Relaxed structures from a DFT study of interstitial H in amorphous Ga-Zn oxide (Ga:Zn = 5:1)

They can include metastable forms and reference structures, such as a clean host or a free molecule. Learned potentials proposed many of the starting structures, and made any amorphous part.

A periodic cell (Ga60HO102Zn12, charge -1), relaxed in r2SCAN:
175
Lattice="12.803 0 0 0 12.803 0 0 0 12.803" pbc="T T T"
Zn 11.795 10.594 0.049
O 0.375 2.119 0.066
O 2.427 8.155 0.132
O 7.667 9.294 0.087
Ga 2.382 9.952 0.221
Ga 9.57 3.151 0.289
O 10.124 1.429 0.384
Ga 3.968 7.231 0.401
O 5.349 0.252 0.595
O 7.622 6.335 0.606
O 8.997 11.778 0.641
Ga 2.093 2.194 0.756
O 11.024 4.266 0.793
O 10.461 9.258 0.845
O 12.621 7.261 0.867
Ga 7.155 12.478 0.972
O 5.551 4.238 1.064
O 11.975 12.29 1.135
Ga 5.858 2.147 1.171
Ga 7.032 7.952 1.199
O 2.292 0.367 1.348
O 1.07 10.496 1.439
O 3.845 10.529 1.392
O 8.349 3.6 1.606
Zn 1.173 5.972 1.576
Ga 3.977 12.375 1.591
Ga 7.11 4.991 1.732
O 5.235 8.027 1.657
Ga 8.75 10.15 1.679
Ga 10.245 12.728 1.706
O 3.124 6.128 1.853
O 7.329 1.286 2.031
Ga 11.438 8.105 1.972
O 4.381 2.25 2.235
O 1.921 3.321 2.211
Zn 3.809 4.166 2.237
Ga 0.749 12.365 2.157
O 7.003 11.162 2.279
Ga 10.975 5.016 2.499
O 8.14 8.604 2.584
O 10.326 6.78 2.752
Ga 4.451 9.302 2.78
O 9.933 11.05 2.848
O 12.733 5.303 2.925
Ga 8.682 2.333 2.997
O 0.087 1.101 3.132
Ga 1.246 9.602 3.087
O 9.993 0.984 3.193
O 7.392 5.8 3.305
O 2.78 8.627 3.347
O 4.604 12.583 3.322
O 12.514 8.661 3.385
O 10.175 3.776 3.53
Ga 1.23 2.472 3.696
Ga 3.435 6.643 3.653
O 1.217 11.37 3.776
Ga 4.376 1.498 3.909
O 4.387 4.989 3.914
Ga 9.029 7.574 3.855
Ga 6.193 11.637 3.878
O 4.931 7.641 4.26
O 5.17 10.131 4.296
Ga 11.393 0.835 4.463
O 2.811 2.171 4.634
Ga 6.365 6.498 4.598
Ga 9.8 10.632 4.601
Ga 0.345 5.178 4.698
O 1.969 6.111 4.727
O 8.212 2.659 4.769
O 10.177 8.809 4.883
O 5.444 2.509 5.012
O 0.448 3.401 5.093
O 6.573 0.071 5.175
Zn 11.988 8.033 5.246
O 8.04 10.687 5.246
Ga 9.811 3.5 5.312
O 7.868 7.412 5.253
O 10.836 11.943 5.387
Ga 1.428 12.21 5.382
Ga 4.759 4.173 5.524
O 0.097 0.641 5.633
O 10.909 2.106 5.763
O 12.002 6.106 5.766
Ga 4.561 9.01 5.758
O 3.051 0.025 5.863
Ga 6.997 1.83 5.901
O 5.828 5.566 6.097
O 0.94 8.416 6.182
Ga 2.095 6.964 6.344
Zn 7.867 8.999 6.271
Ga 3.051 1.971 6.545
O 9.667 4.794 6.539
O 3.802 7.496 6.591
O 3.361 10.208 6.623
Ga 7.381 11.868 6.605
Ga 12.591 2.294 6.692
O 0.663 11.213 6.787
O 3.588 3.783 6.877
O 5.986 8.65 7.02
Ga 11.762 12.014 6.995
O 8.088 0.69 7.119
Ga 1.679 9.753 7.212
Ga 3.999 12.061 7.225
O 6.695 3.092 7.325
Ga 11.297 5.341 7.422
O 5.692 11.387 7.368
O 1.498 1.821 7.516
Ga 5.492 6.78 7.505
O 4.432 1.203 7.593
O 12.256 3.76 7.831
Zn 8.123 4.465 7.765
O 1.75 6.074 7.882
O 7.937 10.427 7.875
O 12.074 0.662 8.143
O 7.207 6.156 8.207
O 11.965 6.956 8.38
O 10.9 11.089 8.395
Zn 3.222 4.815 8.495
O 9.493 8.285 8.539
Ga 6.151 9.97 8.536
Ga 5.529 2.342 8.552
O 2.839 11.957 8.733
Ga 1.25 0.385 8.793
Ga 8.419 1.285 8.848
O 9.147 2.947 8.815
Ga 0.861 7.248 8.943
O 1.383 9.094 8.943
Ga 9.452 10.126 8.912
O 4.444 6.325 8.967
O 10.117 5.412 9.061
Ga 7.957 7.43 9.216
Zn 0.46 3.245 9.444
O 6.698 1.284 9.543
O 6.527 8.474 9.637
Ga 10.591 7.115 9.651
O 9.395 0.104 9.839
O 0.365 11.854 9.789
Ga 11.331 12.549 9.768
O 4.564 3.244 9.867
Ga 10.156 3.843 10.039
O 2.106 4.17 9.976
O 1.509 1.61 10.146
O 5.401 10.718 10.12
Ga 1.157 10.344 10.325
Ga 3.874 11.713 10.289
H 11.713 1.199 10.621
Ga 3.137 2.262 10.585
Ga 5.152 6.595 10.612
O 1.135 6.869 10.727
O 8.887 10.181 10.664
O 4.238 0.619 10.805
O 11.85 3.727 10.767
O 8.817 7.083 10.809
O 6.26 5.185 11.024
O 11.256 7.919 11.132
Ga 6.036 0.873 11.228
Ga 2.085 5.367 11.33
Zn 6.355 9.454 11.393
O 2.683 10.793 11.359
Ga 9.044 11.9 11.434
O 9.069 3.933 11.54
O 10.953 11.763 11.518
Zn 8.027 5.553 11.664
O 0.405 9.643 11.843
Ga 5.106 3.989 11.876
O 3.828 5.684 11.875
O 5.171 7.911 11.868
Zn 9.479 8.675 11.883
O 7.29 12.491 11.861
Ga 0.109 7.813 11.965
O 6.194 2.458 12.169
Zn 11.808 0.826 12.257
O 3.342 2.884 12.342
Ga 12.455 3.772 12.514
O 1.038 4.924 12.733

A periodic cell (Ga60HO102Zn12, charge -1), relaxed in HSE06:
175
Lattice="12.803 0 0 0 12.803 0 0 0 12.803" pbc="T T T"
Zn 11.787 10.604 0.046
O 0.376 2.123 0.064
O 2.441 8.17 0.13
O 7.662 9.284 0.084
Ga 2.397 9.959 0.227
Ga 9.57 3.156 0.299
O 10.125 1.436 0.388
Ga 3.966 7.234 0.403
O 5.355 0.243 0.609
O 7.605 6.326 0.611
O 8.999 11.78 0.641
Ga 2.089 2.189 0.754
O 11.027 4.261 0.805
O 10.464 9.26 0.85
O 12.624 7.269 0.861
Ga 7.161 12.477 0.974
O 5.548 4.221 1.06
O 11.976 12.287 1.147
Ga 5.861 2.13 1.173
Ga 7.035 7.948 1.202
O 2.296 0.368 1.352
O 1.085 10.504 1.435
O 3.85 10.535 1.398
O 8.346 3.591 1.611
Zn 1.17 5.973 1.57
O 5.238 8.039 1.646
Ga 3.979 12.378 1.6
Ga 7.102 4.978 1.73
Ga 8.753 10.153 1.675
Ga 10.246 12.731 1.704
O 3.125 6.137 1.857
O 7.337 1.283 2.026
Ga 11.445 8.108 1.968
O 4.395 2.244 2.243
O 1.932 3.307 2.211
Zn 3.814 4.16 2.242
Ga 0.752 12.367 2.157
O 7.008 11.169 2.283
Ga 10.977 5.02 2.506
O 8.15 8.603 2.573
O 10.333 6.787 2.753
Ga 4.449 9.297 2.78
O 9.92 11.06 2.849
O 12.734 5.305 2.93
Ga 8.684 2.329 3
O 0.1 1.099 3.141
Ga 1.252 9.61 3.079
O 10.01 0.995 3.185
O 7.354 5.777 3.301
O 2.781 8.636 3.346
O 4.6 12.585 3.33
O 12.524 8.665 3.374
O 10.163 3.792 3.534
Ga 1.242 2.467 3.698
Ga 3.436 6.637 3.656
O 1.215 11.373 3.772
Ga 4.382 1.502 3.913
O 4.355 4.976 3.928
Ga 9.053 7.607 3.854
Ga 6.182 11.64 3.872
O 4.929 7.637 4.253
O 5.175 10.124 4.292
Ga 11.402 0.841 4.461
O 2.815 2.152 4.639
Ga 6.371 6.507 4.597
Ga 9.808 10.645 4.6
Ga 0.353 5.182 4.7
O 1.964 6.132 4.732
O 8.223 2.643 4.772
O 10.194 8.825 4.87
O 5.45 2.508 5.016
O 0.467 3.407 5.086
O 6.588 0.062 5.168
O 7.878 7.419 5.23
Zn 12.004 8.033 5.241
Ga 9.814 3.498 5.309
O 8.065 10.687 5.268
O 10.847 11.951 5.384
Ga 1.424 12.211 5.378
Ga 4.766 4.171 5.528
O 0.101 0.644 5.631
O 10.929 2.118 5.75
O 12.006 6.102 5.766
Ga 4.561 9.014 5.759
O 3.044 0.014 5.869
Ga 7.001 1.826 5.9
O 5.825 5.574 6.09
O 0.944 8.422 6.196
Ga 2.103 6.98 6.345
Zn 7.851 9.001 6.264
Ga 3.054 1.964 6.546
O 9.677 4.779 6.547
O 3.811 7.499 6.584
O 3.36 10.202 6.631
Ga 7.381 11.867 6.607
Ga 12.606 2.301 6.682
O 0.657 11.209 6.774
O 3.598 3.773 6.877
O 5.987 8.652 7.015
Ga 11.766 12.017 6.994
O 8.077 0.69 7.125
Ga 1.677 9.762 7.218
Ga 3.995 12.057 7.226
O 6.695 3.083 7.326
Ga 11.304 5.334 7.422
O 5.689 11.386 7.364
O 1.501 1.812 7.509
Ga 5.496 6.784 7.503
O 4.434 1.196 7.586
O 12.27 3.76 7.823
Zn 8.123 4.465 7.768
O 1.757 6.101 7.883
O 7.933 10.441 7.887
O 12.082 0.658 8.139
O 7.209 6.166 8.203
O 11.964 6.953 8.383
O 10.891 11.1 8.389
Ga 5.526 2.333 8.547
Zn 3.207 4.817 8.486
O 9.491 8.292 8.546
Ga 6.154 9.983 8.539
O 2.839 11.962 8.734
Ga 1.245 0.385 8.79
Ga 8.415 1.287 8.849
O 9.133 2.95 8.839
Ga 0.855 7.259 8.943
O 1.375 9.102 8.945
Ga 9.45 10.132 8.911
O 4.452 6.315 8.961
O 10.132 5.407 9.065
Ga 7.951 7.44 9.213
O 6.695 1.283 9.543
Zn 0.455 3.244 9.453
Ga 10.583 7.113 9.643
O 6.538 8.496 9.626
O 9.395 0.111 9.838
O 0.362 11.851 9.778
Ga 11.33 12.554 9.763
O 4.557 3.22 9.865
O 2.098 4.182 9.972
O 1.52 1.61 10.135
Ga 10.148 3.847 10.052
O 5.385 10.713 10.119
Ga 1.146 10.345 10.331
Ga 3.864 11.706 10.289
H 11.722 1.208 10.6
Ga 3.147 2.24 10.588
Ga 5.119 6.554 10.622
O 1.124 6.876 10.727
O 8.914 10.192 10.666
O 4.243 0.602 10.815
O 11.84 3.713 10.777
O 8.803 7.075 10.798
O 6.238 5.162 11.035
O 11.237 7.897 11.134
Ga 6.041 0.867 11.224
Ga 2.07 5.371 11.324
Zn 6.33 9.429 11.391
O 2.67 10.793 11.36
Ga 9.048 11.908 11.432
O 10.955 11.787 11.521
O 9.075 3.945 11.555
Zn 8.007 5.555 11.663
O 0.382 9.639 11.833
Ga 5.095 3.967 11.89
O 3.808 5.678 11.879
O 5.164 7.883 11.856
Zn 9.468 8.671 11.877
O 7.297 12.499 11.867
Ga 0.088 7.815 11.957
O 6.182 2.442 12.174
Zn 11.803 0.831 12.258
O 3.338 2.873 12.339
Ga 12.45 3.771 12.518
O 1.028 4.925 12.727

A periodic cell (Ga60HO102Zn12, charge +1), relaxed in r2SCAN:
175
Lattice="12.803 0 0 0 12.803 0 0 0 12.803" pbc="T T T"
O 7.674 9.282 0.05
O 0.401 2.107 0.055
O 2.405 8.179 0.114
Zn 11.816 10.637 0.067
Ga 9.545 3.149 0.241
Ga 2.409 9.972 0.249
O 10.106 1.43 0.396
Ga 3.933 7.23 0.398
O 5.341 0.246 0.558
O 7.612 6.333 0.587
O 9.031 11.776 0.614
Ga 2.129 2.185 0.774
O 11.007 4.252 0.764
O 12.655 7.274 0.904
O 10.479 9.301 0.859
Ga 7.15 12.486 0.942
O 5.532 4.232 1.058
Ga 5.827 2.148 1.151
Ga 7.017 7.949 1.174
O 11.945 12.253 1.252
O 2.278 0.363 1.371
O 3.866 10.528 1.395
O 1.083 10.502 1.456
O 8.328 3.597 1.561
Zn 1.152 5.913 1.576
O 5.223 8.019 1.64
Ga 3.977 12.376 1.574
Ga 7.093 4.99 1.71
Ga 8.73 10.15 1.661
O 3.1 6.133 1.849
Ga 10.199 12.705 1.774
O 7.295 1.284 2.018
Ga 11.457 8.128 1.973
O 4.32 2.243 2.189
O 1.89 3.361 2.183
Zn 3.809 4.188 2.231
O 6.999 11.171 2.245
Ga 0.755 12.357 2.214
Ga 10.945 5.031 2.458
O 8.104 8.61 2.578
O 10.322 6.802 2.72
Ga 4.466 9.295 2.777
O 12.695 5.291 2.933
O 9.854 11.073 2.87
Ga 8.629 2.343 2.959
Ga 1.254 9.595 3.101
O 9.973 1.034 3.202
O 0.08 1.112 3.182
O 7.381 5.776 3.291
O 4.595 12.593 3.304
O 2.794 8.626 3.356
O 12.515 8.672 3.407
O 10.11 3.837 3.519
Ga 1.216 2.516 3.669
Ga 3.421 6.658 3.654
Ga 9.034 7.599 3.817
O 1.195 11.365 3.809
Ga 6.174 11.65 3.844
Ga 4.328 1.507 3.875
O 4.357 4.997 3.924
O 4.951 7.636 4.264
O 5.187 10.13 4.283
Ga 11.355 0.881 4.474
O 2.769 2.168 4.619
Ga 6.363 6.469 4.589
Ga 9.78 10.642 4.622
O 8.164 2.643 4.742
Ga 0.311 5.219 4.699
O 1.929 6.149 4.728
O 10.171 8.817 4.872
O 5.408 2.492 4.984
O 0.449 3.438 5.088
O 6.588 0.038 5.165
Ga 9.735 3.498 5.268
O 7.963 7.279 5.284
Zn 11.989 8.092 5.268
O 8.042 10.631 5.297
O 10.795 11.989 5.375
Ga 1.403 12.241 5.391
Ga 4.745 4.16 5.524
O 0.025 0.648 5.698
Ga 4.573 9.021 5.749
O 10.897 2.198 5.781
O 11.94 6.104 5.81
O 3.029 0.039 5.859
Ga 6.955 1.794 5.872
H 9.015 5.675 6.01
O 5.829 5.549 6.103
O 0.927 8.443 6.204
Ga 2.09 6.991 6.347
Zn 7.861 8.935 6.254
O 9.376 4.876 6.447
Ga 3.036 1.963 6.536
Ga 12.631 2.383 6.636
O 3.799 7.51 6.588
O 3.359 10.22 6.59
Ga 7.379 11.845 6.614
O 0.662 11.261 6.819
O 3.554 3.775 6.861
O 6.005 8.634 7.013
Ga 11.765 12.095 6.956
O 8.085 0.684 7.103
Ga 1.684 9.792 7.214
Ga 3.988 12.049 7.21
O 6.604 3.049 7.294
O 5.682 11.375 7.367
O 1.472 1.82 7.518
Ga 5.457 6.782 7.495
O 4.397 1.176 7.594
Ga 11.609 5.481 7.569
O 12.299 3.787 7.837
Zn 7.905 4.406 7.854
O 1.708 6.078 7.872
O 7.929 10.451 7.933
O 7.188 6.164 8.215
O 12.034 0.671 8.251
O 10.878 11.066 8.309
O 12.049 7.113 8.447
Zn 3.194 4.792 8.487
O 9.5 8.266 8.539
Ga 5.486 2.296 8.561
Ga 6.153 9.982 8.551
O 9.086 3.01 8.735
O 2.832 11.938 8.731
Ga 1.253 0.356 8.78
Ga 8.422 1.304 8.812
Ga 9.451 10.095 8.904
O 10.311 5.41 9.022
O 4.412 6.318 8.957
Ga 0.973 7.32 8.99
O 1.485 9.135 8.959
Ga 7.953 7.431 9.224
O 6.713 1.289 9.534
Zn 0.458 3.156 9.452
Ga 10.615 7.14 9.694
O 6.564 8.51 9.659
Ga 11.318 12.372 9.654
O 4.529 3.241 9.848
O 0.358 11.823 9.768
O 9.493 0.242 9.861
Ga 10.146 3.827 9.983
O 2.061 4.149 9.963
O 5.397 10.723 10.138
O 1.495 1.554 10.162
Ga 3.874 11.719 10.288
Ga 1.194 10.354 10.351
Ga 3.122 2.24 10.583
Ga 5.112 6.57 10.61
O 9.182 10.291 10.713
O 4.249 0.629 10.774
O 11.768 3.379 10.766
O 1.186 6.887 10.754
O 8.854 7.06 10.784
O 6.245 5.177 11.002
Ga 6.043 0.88 11.218
O 11.274 7.861 11.213
Ga 2.075 5.336 11.325
Zn 6.279 9.443 11.42
O 2.686 10.831 11.395
O 9.07 3.948 11.486
Ga 9.123 12.033 11.455
O 11.124 12.094 11.526
Zn 8.009 5.556 11.65
O 0.36 9.671 11.829
O 7.336 12.536 11.845
Ga 5.09 3.987 11.866
O 3.81 5.661 11.877
O 5.13 7.895 11.854
Zn 9.511 8.678 11.9
Ga 0.161 7.826 12.006
O 6.184 2.466 12.155
O 3.324 2.884 12.328
Zn 11.875 0.82 12.498
Ga 12.422 3.735 12.481
O 0.965 4.923 12.689

A periodic cell (Ga60HO102Zn12, charge +1), relaxed in HSE06:
175
Lattice="12.803 0 0 0 12.803 0 0 0 12.803" pbc="T T T"
O 0.399 2.114 0.048
O 7.675 9.271 0.05
O 2.425 8.194 0.121
Zn 11.806 10.647 0.057
Ga 9.548 3.158 0.246
Ga 2.425 9.979 0.259
O 10.102 1.44 0.404
Ga 3.938 7.234 0.402
O 5.345 0.237 0.572
O 7.597 6.324 0.591
O 9.034 11.777 0.612
Ga 2.119 2.181 0.77
O 11.011 4.252 0.772
O 12.658 7.287 0.897
O 10.482 9.303 0.863
Ga 7.153 12.482 0.944
O 5.528 4.213 1.052
Ga 5.828 2.131 1.151
Ga 7.024 7.943 1.179
O 11.947 12.256 1.254
O 2.281 0.366 1.376
O 3.87 10.538 1.406
O 1.095 10.511 1.455
O 8.325 3.588 1.56
Zn 1.151 5.925 1.57
O 5.229 8.033 1.633
Ga 3.979 12.382 1.586
Ga 7.084 4.975 1.705
Ga 8.734 10.15 1.656
Ga 10.2 12.701 1.775
O 3.103 6.141 1.854
O 7.303 1.28 2.008
Ga 11.463 8.132 1.972
O 4.337 2.235 2.2
O 1.901 3.344 2.185
Zn 3.813 4.181 2.235
Ga 0.758 12.358 2.214
O 7.007 11.176 2.25
Ga 10.949 5.035 2.463
O 8.117 8.607 2.57
O 10.33 6.809 2.725
Ga 4.463 9.291 2.778
O 12.696 5.299 2.938
O 9.847 11.078 2.87
Ga 8.633 2.333 2.951
Ga 1.258 9.604 3.096
O 9.989 1.039 3.194
O 0.092 1.108 3.191
O 7.335 5.748 3.288
O 4.595 12.594 3.314
O 2.794 8.636 3.356
O 12.523 8.678 3.399
O 10.103 3.846 3.514
Ga 1.23 2.507 3.671
Ga 3.42 6.653 3.656
Ga 9.058 7.629 3.821
O 1.192 11.369 3.807
Ga 6.168 11.648 3.843
Ga 4.336 1.508 3.883
O 4.322 4.984 3.938
O 4.943 7.631 4.26
O 5.194 10.12 4.279
Ga 11.36 0.887 4.475
O 2.775 2.148 4.625
Ga 6.362 6.475 4.587
Ga 9.785 10.655 4.622
O 8.174 2.615 4.734
Ga 0.323 5.222 4.698
O 1.925 6.171 4.734
O 10.183 8.833 4.865
O 5.411 2.491 4.991
O 0.468 3.443 5.079
O 6.596 0.03 5.163
Ga 9.73 3.494 5.255
O 7.965 7.286 5.258
Zn 12.002 8.098 5.266
O 8.061 10.635 5.315
O 10.801 11.998 5.375
Ga 1.397 12.244 5.389
Ga 4.745 4.158 5.529
O 0.025 0.651 5.699
O 10.915 2.216 5.767
O 11.959 6.101 5.821
Ga 4.572 9.024 5.751
O 3.021 0.029 5.868
Ga 6.959 1.789 5.87
H 8.975 5.658 5.978
O 5.818 5.559 6.097
O 0.929 8.454 6.22
Zn 7.843 8.937 6.24
Ga 2.092 7.011 6.349
O 9.332 4.865 6.416
Ga 3.037 1.955 6.54
Ga 12.647 2.393 6.622
O 3.802 7.516 6.588
O 3.358 10.218 6.596
Ga 7.377 11.847 6.618
O 0.657 11.261 6.811
O 3.559 3.764 6.864
O 6.004 8.636 7.009
Ga 11.766 12.099 6.957
O 8.076 0.685 7.107
Ga 1.684 9.805 7.221
Ga 3.984 12.046 7.214
O 6.602 3.038 7.295
O 5.679 11.374 7.365
O 1.471 1.806 7.509
Ga 5.455 6.785 7.495
O 4.396 1.169 7.593
Ga 11.669 5.492 7.585
O 12.332 3.791 7.831
Zn 7.9 4.404 7.841
O 1.704 6.104 7.873
O 7.925 10.469 7.945
O 7.179 6.168 8.215
O 12.035 0.662 8.256
O 10.873 11.069 8.306
Zn 3.177 4.797 8.478
O 12.062 7.124 8.463
O 9.497 8.272 8.541
Ga 5.483 2.286 8.558
Ga 6.157 9.994 8.553
O 2.832 11.941 8.734
Ga 1.248 0.355 8.779
Ga 8.42 1.307 8.813
O 9.077 3.015 8.757
Ga 9.447 10.1 8.901
O 10.343 5.406 9.009
O 4.413 6.314 8.954
Ga 0.982 7.34 9.001
O 1.49 9.149 8.964
Ga 7.947 7.437 9.213
O 6.712 1.287 9.533
Zn 0.465 3.157 9.462
O 6.577 8.527 9.647
Ga 10.605 7.137 9.683
Ga 11.313 12.368 9.65
O 0.356 11.822 9.767
O 9.489 0.239 9.857
O 4.525 3.215 9.851
Ga 10.147 3.837 9.986
O 2.057 4.168 9.962
O 5.381 10.712 10.137
O 1.509 1.556 10.15
Ga 3.866 11.708 10.29
Ga 1.187 10.358 10.361
Ga 3.137 2.212 10.59
Ga 5.087 6.534 10.617
O 9.195 10.295 10.709
O 4.257 0.608 10.785
O 11.767 3.391 10.768
O 1.183 6.901 10.762
O 8.844 7.047 10.763
O 6.228 5.156 11.01
Ga 6.051 0.873 11.213
O 11.25 7.838 11.213
Ga 2.065 5.344 11.325
Zn 6.266 9.419 11.414
O 2.675 10.831 11.4
Ga 9.122 12.032 11.45
O 9.085 3.963 11.494
O 11.12 12.107 11.521
Zn 7.993 5.556 11.648
O 5.133 7.868 11.845
O 0.336 9.665 11.818
O 7.34 12.535 11.85
Ga 5.081 3.966 11.876
O 3.797 5.655 11.883
Zn 9.5 8.674 11.892
Ga 0.131 7.828 11.996
O 6.174 2.449 12.158
O 3.322 2.868 12.328
Zn 11.861 0.829 12.511
Ga 12.419 3.741 12.482
O 0.96 4.926 12.687

A periodic cell (Ga60HO102Zn12, charge +1), relaxed in r2SCAN:
175
Lattice="12.803 0 0 0 12.803 0 0 0 12.803" pbc="T T T"
O 0.358 2.118 0.072
O 7.643 9.304 0.082
Zn 11.822 10.617 0.115
Ga 9.517 3.125 0.234
O 2.389 8.165 0.153
Ga 2.398 9.959 0.261
O 10.087 1.413 0.438
Ga 3.918 7.222 0.415
O 5.358 0.273 0.595
O 7.632 6.352 0.571
O 9.035 11.743 0.649
O 10.971 4.248 0.744
Ga 2.081 2.213 0.767
O 12.62 7.243 0.908
O 10.456 9.263 0.871
Ga 7.17 12.482 0.979
O 5.55 4.282 1.059
Ga 5.895 2.169 1.197
Ga 6.992 7.948 1.169
O 11.942 12.244 1.294
O 2.288 0.393 1.382
O 3.859 10.549 1.398
O 1.072 10.512 1.457
O 8.323 3.592 1.581
Zn 1.134 5.887 1.56
Ga 3.979 12.4 1.591
Ga 7.134 5.011 1.693
O 5.202 8.005 1.668
Ga 8.715 10.112 1.69
Ga 10.192 12.667 1.815
O 3.085 6.104 1.871
Ga 11.412 8.079 1.991
O 7.352 1.275 2.052
O 1.951 3.347 2.216
Ga 0.772 12.36 2.228
O 4.454 2.313 2.303
Zn 3.858 4.209 2.256
O 6.986 11.155 2.262
Ga 10.943 4.983 2.456
O 8.073 8.573 2.601
O 10.293 6.741 2.743
Ga 4.442 9.313 2.777
O 12.698 5.248 2.918
O 9.844 11.025 2.897
Ga 8.702 2.355 2.996
Ga 1.204 9.594 3.102
O 9.985 0.982 3.249
O 0.128 1.099 3.208
O 7.416 5.839 3.28
O 2.753 8.631 3.323
O 4.595 12.614 3.323
O 12.468 8.671 3.406
O 10.145 3.751 3.513
Ga 3.364 6.716 3.636
Ga 1.271 2.493 3.696
Ga 8.944 7.479 3.828
O 1.213 11.352 3.821
Ga 6.167 11.648 3.849
O 4.525 5.098 3.946
Ga 4.402 1.517 3.952
O 4.887 7.693 4.257
O 5.141 10.159 4.29
Ga 11.386 0.827 4.494
Ga 6.183 6.408 4.465
Ga 9.778 10.571 4.644
O 2.85 2.247 4.66
Ga 0.333 5.186 4.681
O 1.983 6.079 4.73
O 8.203 2.684 4.788
O 10.102 8.732 4.885
O 5.464 2.504 5.107
O 0.465 3.408 5.088
O 6.601 0.042 5.155
Ga 9.819 3.49 5.316
O 7.83 7.251 5.321
Zn 11.949 8.037 5.259
O 8.024 10.614 5.306
O 10.813 11.917 5.39
Ga 1.421 12.206 5.418
Ga 4.761 4.177 5.552
O 0.045 0.608 5.723
O 10.921 2.126 5.786
O 12.073 6.131 5.801
Ga 4.53 9.063 5.76
O 3.034 0.067 5.87
Ga 7.037 1.764 5.888
O 5.924 5.547 6.126
O 0.938 8.435 6.16
Ga 2.05 6.958 6.347
Zn 7.785 8.94 6.256
O 9.723 4.929 6.393
Ga 3.037 1.998 6.573
Ga 12.629 2.373 6.645
O 3.78 7.493 6.558
O 3.326 10.234 6.621
Ga 7.361 11.824 6.615
Zn 8.045 5.683 6.705
O 0.67 11.236 6.842
O 3.593 3.813 6.898
O 5.934 8.719 7.033
Ga 11.772 12.057 6.976
O 8.063 0.648 7.127
Ga 1.655 9.75 7.229
Ga 3.967 12.076 7.236
O 6.722 3.045 7.415
Ga 11.344 5.387 7.445
O 5.661 11.418 7.385
O 1.47 1.835 7.536
Ga 5.375 6.874 7.513
O 4.418 1.219 7.607
O 12.259 3.786 7.81
H 7.575 3.216 7.904
O 1.728 6.081 7.893
O 7.908 10.475 7.965
O 7.117 6.38 8.177
O 12.043 0.621 8.285
O 10.911 11.005 8.331
O 11.949 7.021 8.385
Zn 3.186 4.821 8.521
O 9.458 8.268 8.554
Ga 6.125 10.049 8.593
Ga 5.49 2.267 8.652
O 9.102 2.831 8.708
O 2.821 11.981 8.748
Ga 1.222 0.367 8.813
Ga 8.432 1.177 8.874
Ga 9.443 10.096 8.921
O 10.188 5.379 9.048
O 4.383 6.359 8.988
Ga 0.848 7.256 8.966
O 1.404 9.083 8.958
Ga 7.902 7.53 9.301
Zn 0.401 3.199 9.437
O 6.7 1.223 9.585
Ga 10.568 7.084 9.675
O 6.504 8.589 9.713
Ga 11.336 12.307 9.69
O 0.374 11.804 9.822
O 9.479 0.074 9.867
O 4.524 3.247 9.888
Ga 10.034 3.77 9.93
O 2.05 4.137 9.978
O 1.454 1.579 10.182
O 5.376 10.8 10.181
Ga 3.825 11.752 10.321
Ga 1.165 10.295 10.363
Ga 3.077 2.276 10.606
Ga 5.08 6.587 10.643
O 11.7 3.384 10.742
O 1.126 6.868 10.744
O 9.171 10.236 10.739
O 4.21 0.654 10.826
O 8.801 7.07 10.818
O 6.211 5.194 11.018
O 11.236 7.821 11.186
Ga 6.014 0.852 11.287
Ga 2.047 5.347 11.326
O 2.666 10.788 11.393
O 9.004 3.893 11.481
Zn 6.236 9.497 11.468
Ga 9.118 11.962 11.499
Zn 7.994 5.524 11.629
O 11.124 12.06 11.569
O 0.331 9.631 11.849
Ga 5.086 3.985 11.888
O 3.777 5.678 11.893
O 5.12 7.91 11.892
Zn 9.502 8.643 11.922
O 7.338 12.518 11.886
Ga 0.096 7.791 12.002
O 6.186 2.466 12.187
O 3.314 2.9 12.358
Ga 12.369 3.736 12.437
Zn 11.848 0.805 12.533
O 0.946 4.888 12.686
